Relaxed surfaces of MoTi3 (Immm)

Miller indices refer to the conventional cell with roughly a = 4.5 Å, b = 3.2 Å, c = 9.1 Å. A slab's termination, or an adsorbate's site, needn't be the most stable one. Unless it was free, the lattice is the bulk crystal's, which may come from another functional.

A (100) slab (7 Mo and 21 Ti atoms), relaxed in r2SCAN:
28
Lattice="3.1945 0 0 0 9.1154 0 0 0 28.4016" pbc="T T F"
Ti 1.597 1.993 7.376
Ti 1.597 7.123 7.376
Mo 0 0 7.519
Ti 0 4.558 7.641
Ti 0 2.405 9.564
Mo 1.597 4.558 9.614
Ti 0 6.71 9.564
Ti 1.597 0 9.708
Mo 0 0 11.943
Ti 1.597 2.057 11.915
Ti 0 4.558 11.89
Ti 1.597 7.059 11.915
Ti 1.597 0 14.201
Ti 0 2.526 14.201
Mo 1.597 4.558 14.201
Ti 0 6.589 14.201
Mo 0 0 16.459
Ti 1.597 2.057 16.486
Ti 0 4.558 16.511
Ti 1.597 7.059 16.486
Ti 1.597 0 18.694
Ti 0 2.405 18.837
Mo 1.597 4.558 18.787
Ti 0 6.71 18.837
Ti 0 4.558 20.76
Mo 0 0 20.883
Ti 1.597 1.993 21.026
Ti 1.597 7.123 21.026

A (101) slab (8 Mo and 24 Ti atoms), relaxed in r2SCAN:
32
Lattice="3.1945 0 0 0 10.1956 0 0 0 31.0333" pbc="T T F"
Ti 1.597 0.928 7.701
Ti 1.597 3.827 8.433
Ti 0 8.845 8.588
Mo 0 2.013 9.367
Mo 1.597 7.03 9.516
Ti 0 5.191 10.299
Ti 1.597 0.011 10.356
Ti 1.597 3.04 11.402
Ti 0 8.141 11.507
Ti 1.597 5.928 12.499
Ti 0 0.785 12.59
Mo 0 4.103 13.423
Mo 1.597 9.172 13.527
Ti 1.597 2.278 14.382
Ti 0 7.325 14.4
Ti 1.597 5.097 15.468
Ti 0 0.035 15.565
Ti 1.597 8.003 16.634
Ti 0 2.854 16.652
Mo 0 6.156 17.507
Mo 1.597 1.028 17.61
Ti 1.597 4.347 18.443
Ti 0 9.4 18.535
Ti 1.597 7.186 19.527
Ti 0 2.092 19.631
Ti 0 5.121 20.678
Ti 1.597 10.136 20.734
Mo 0 8.297 21.518
Mo 1.597 3.119 21.667
Ti 1.597 6.482 22.446
Ti 0 1.305 22.6
Ti 0 4.204 23.332

A (001) slab (3 Mo and 9 Ti atoms), relaxed in r2SCAN with the first 4 atoms held:
12
Lattice="3.1945 0 0 0 4.5672 0 0 0 26.3342" pbc="T T F"
Ti 1.597 0 11.908
Ti 0 2.284 12.387
Ti 0 0 14.426
Mo 1.597 2.284 14.426
Ti 0 2.284 7.508
Ti 1.597 0 7.877
Mo 0 0 9.845
Ti 1.597 2.284 9.846
Ti 0 2.284 16.525
Ti 1.597 0 16.9
Mo 0 0 18.842
Ti 1.597 2.284 18.851

A (112) slab (7 Mo and 21 Ti atoms), relaxed in r2SCAN:
28
Lattice="5.3422 0 0 0.9972 5.4836 0 0 0 28.5586" pbc="T T F"
Ti 3.293 4.263 7.415
Ti 0.521 2.745 7.606
Mo 1.03 5.328 7.645
Ti 3.173 1.434 7.712
Ti 1.354 0.697 9.628
Mo 4.428 2.051 9.749
Ti 4.912 4.776 9.71
Ti 2.137 3.394 9.797
Ti 5.649 2.746 11.89
Ti 2.942 1.332 12.014
Mo 3.416 4.071 12.003
Ti 1.222 5.405 12.141
Ti 4.693 4.77 14.165
Mo 1.48 0.62 14.279
Ti 1.978 3.362 14.279
Ti 4.605 1.954 14.394
Ti 2.735 1.319 16.418
Ti 1.014 5.392 16.544
Mo 0.541 2.653 16.555
Ti 3.649 3.978 16.669
Ti 4.387 1.948 18.849
Ti 1.819 3.33 18.761
Mo 4.871 4.673 18.81
Ti 1.605 0.543 18.931
Ti 6.126 5.291 20.847
Mo 2.927 1.396 20.913
Ti 3.435 3.98 20.952
Ti 0.664 2.461 21.144

A (103) slab (12 Mo and 36 Ti atoms), relaxed in r2SCAN:
48
Lattice="3.1945 0 0 0 16.4568 0 0 0 29.8787" pbc="T T F"
Mo 0 16.422 7.86
Ti 1.597 4.881 8.226
Ti 0 13.135 8.189
Ti 1.597 1.849 8.697
Ti 0 10.181 8.794
Ti 0 7.041 9.168
Ti 1.597 15.191 9.226
Mo 0 3.875 9.839
Mo 1.597 12.011 9.825
Ti 0 0.565 10.636
Ti 1.597 8.778 10.684
Ti 1.597 5.763 11.096
Ti 0 13.87 11.187
Ti 1.597 2.677 11.591
Ti 0 10.877 11.655
Mo 0 7.6 12.391
Mo 1.597 15.832 12.396
Ti 0 4.31 13.225
Ti 1.597 12.533 13.282
Ti 0 1.28 13.635
Ti 1.597 9.497 13.678
Ti 1.597 6.482 14.097
Ti 0 14.715 14.099
Mo 1.597 3.195 14.9
Mo 0 11.392 14.979
Ti 0 8.106 15.782
Ti 1.597 16.329 15.779
Ti 0 5.09 16.2
Ti 1.597 13.307 16.244
Ti 0 2.054 16.597
Ti 1.597 10.277 16.654
Mo 1.597 6.987 17.487
Mo 0 15.212 17.483
Ti 1.597 3.71 18.224
Ti 0 11.911 18.288
Ti 1.597 0.717 18.692
Ti 0 8.825 18.783
Ti 0 5.809 19.195
Ti 1.597 14.022 19.243
Mo 1.597 10.712 20.04
Mo 0 2.576 20.053
Ti 1.597 7.546 20.711
Ti 0 15.853 20.652
Ti 1.597 4.406 21.084
Ti 0 12.738 21.181
Ti 1.597 1.452 21.689
Ti 0 9.706 21.653
Mo 1.597 14.622 22.019

A (105) slab (14 Mo and 42 Ti atoms), relaxed in r2SCAN:
56
Lattice="3.1945 0 0 0 24.5881 0 0 0 26.5523" pbc="T T F"
Ti 1.597 2.393 7.714
Ti 0 21.621 8.006
Ti 1.597 9.009 8.116
Mo 0 4.178 8.483
Ti 0 11.245 8.528
Mo 1.597 16.666 8.562
Ti 1.597 23.927 8.562
Ti 0 18.681 9
Ti 1.597 6.235 9.284
Ti 1.597 13.378 9.557
Ti 0 1.3 9.761
Mo 1.597 20.898 9.751
Mo 0 8.377 9.947
Ti 0 15.7 10.104
Ti 1.597 3.48 10.402
Ti 1.597 10.496 10.706
Ti 0 22.988 10.666
Ti 1.597 17.784 11.144
Mo 0 12.661 11.413
Ti 0 5.435 11.567
Mo 1.597 0.426 11.653
Ti 0 20.059 11.697
Ti 1.597 7.689 11.96
Ti 1.597 14.794 12.325
Ti 0 2.524 12.626
Ti 1.597 21.963 13.025
Mo 0 16.966 13.08
Ti 0 9.668 13.17
Ti 1.597 11.972 13.382
Mo 1.597 4.674 13.472
Ti 0 24.265 13.527
Ti 1.597 19.116 13.927
Ti 0 6.846 14.227
Ti 0 13.951 14.593
Ti 1.597 1.581 14.855
Mo 0 21.214 14.9
Ti 1.597 16.205 14.985
Mo 1.597 8.979 15.139
Ti 0 3.856 15.408
Ti 0 11.144 15.847
Ti 1.597 23.24 15.886
Ti 0 18.16 16.15
Ti 1.597 5.94 16.448
Mo 1.597 13.263 16.605
Mo 0 0.742 16.801
Ti 1.597 20.34 16.791
Ti 0 8.262 16.995
Ti 0 15.405 17.269
Ti 1.597 2.959 17.552
Mo 0 4.974 17.99
Ti 1.597 10.395 18.025
Ti 0 22.301 17.99
Mo 1.597 17.462 18.069
Ti 0 12.631 18.436
Ti 1.597 0.019 18.546
Ti 0 19.247 18.838

A (102) slab (7 Mo and 21 Ti atoms), relaxed in r2SCAN:
28
Lattice="3.1945 0 0 0 12.9046 0 0 0 24.718" pbc="T T F"
Ti 0 3.08 7.591
Ti 0 9.446 7.622
Ti 0 6.376 7.67
Mo 0 0.129 7.934
Mo 1.597 8.029 9.001
Ti 1.597 11.371 8.975
Ti 1.597 4.634 9.225
Ti 1.597 1.622 9.332
Ti 0 6.558 10.572
Ti 0 9.653 10.652
Mo 0 3.236 10.817
Ti 0 12.726 10.88
Ti 1.597 1.786 12.301
Ti 1.597 4.849 12.359
Ti 1.597 7.912 12.417
Mo 1.597 11.302 12.359
Ti 0 9.877 13.838
Mo 0 6.463 13.901
Ti 0 0.046 14.066
Ti 0 3.141 14.146
Ti 1.597 8.077 15.386
Ti 1.597 5.064 15.493
Mo 1.597 1.669 15.717
Ti 1.597 11.232 15.743
Mo 0 9.57 16.784
Ti 0 3.323 17.048
Ti 0 0.253 17.096
Ti 0 6.618 17.127

A (001) slab (9 Mo and 27 Ti atoms), relaxed in r2SCAN:
36
Lattice="3.1945 0 0 0 13.7016 0 0 0 28.8529" pbc="T T F"
Ti 0 11.418 7.639
Ti 1.597 0.029 7.976
Ti 1.597 9.106 7.976
Mo 0 0.019 9.876
Mo 0 4.567 9.934
Mo 0 9.116 9.876
Ti 1.597 11.418 9.878
Ti 1.597 2.389 9.952
Ti 1.597 6.745 9.952
Ti 1.597 4.567 11.945
Ti 1.597 0.03 11.966
Ti 1.597 9.105 11.966
Ti 0 2.315 12.351
Ti 0 6.82 12.351
Ti 0 11.418 12.422
Ti 0 0.036 14.426
Mo 1.597 2.285 14.426
Ti 0 4.567 14.426
Mo 1.597 6.85 14.426
Ti 0 9.098 14.426
Mo 1.597 11.418 14.426
Ti 0 11.418 16.431
Ti 0 2.315 16.502
Ti 0 6.82 16.502
Ti 1.597 0.03 16.887
Ti 1.597 4.567 16.908
Ti 1.597 9.105 16.887
Ti 1.597 2.389 18.901
Mo 0 4.567 18.919
Ti 1.597 6.745 18.901
Mo 0 0.019 18.976
Mo 0 9.116 18.976
Ti 1.597 11.418 18.975
Ti 1.597 0.029 20.877
Ti 1.597 9.106 20.877
Ti 0 11.418 21.214
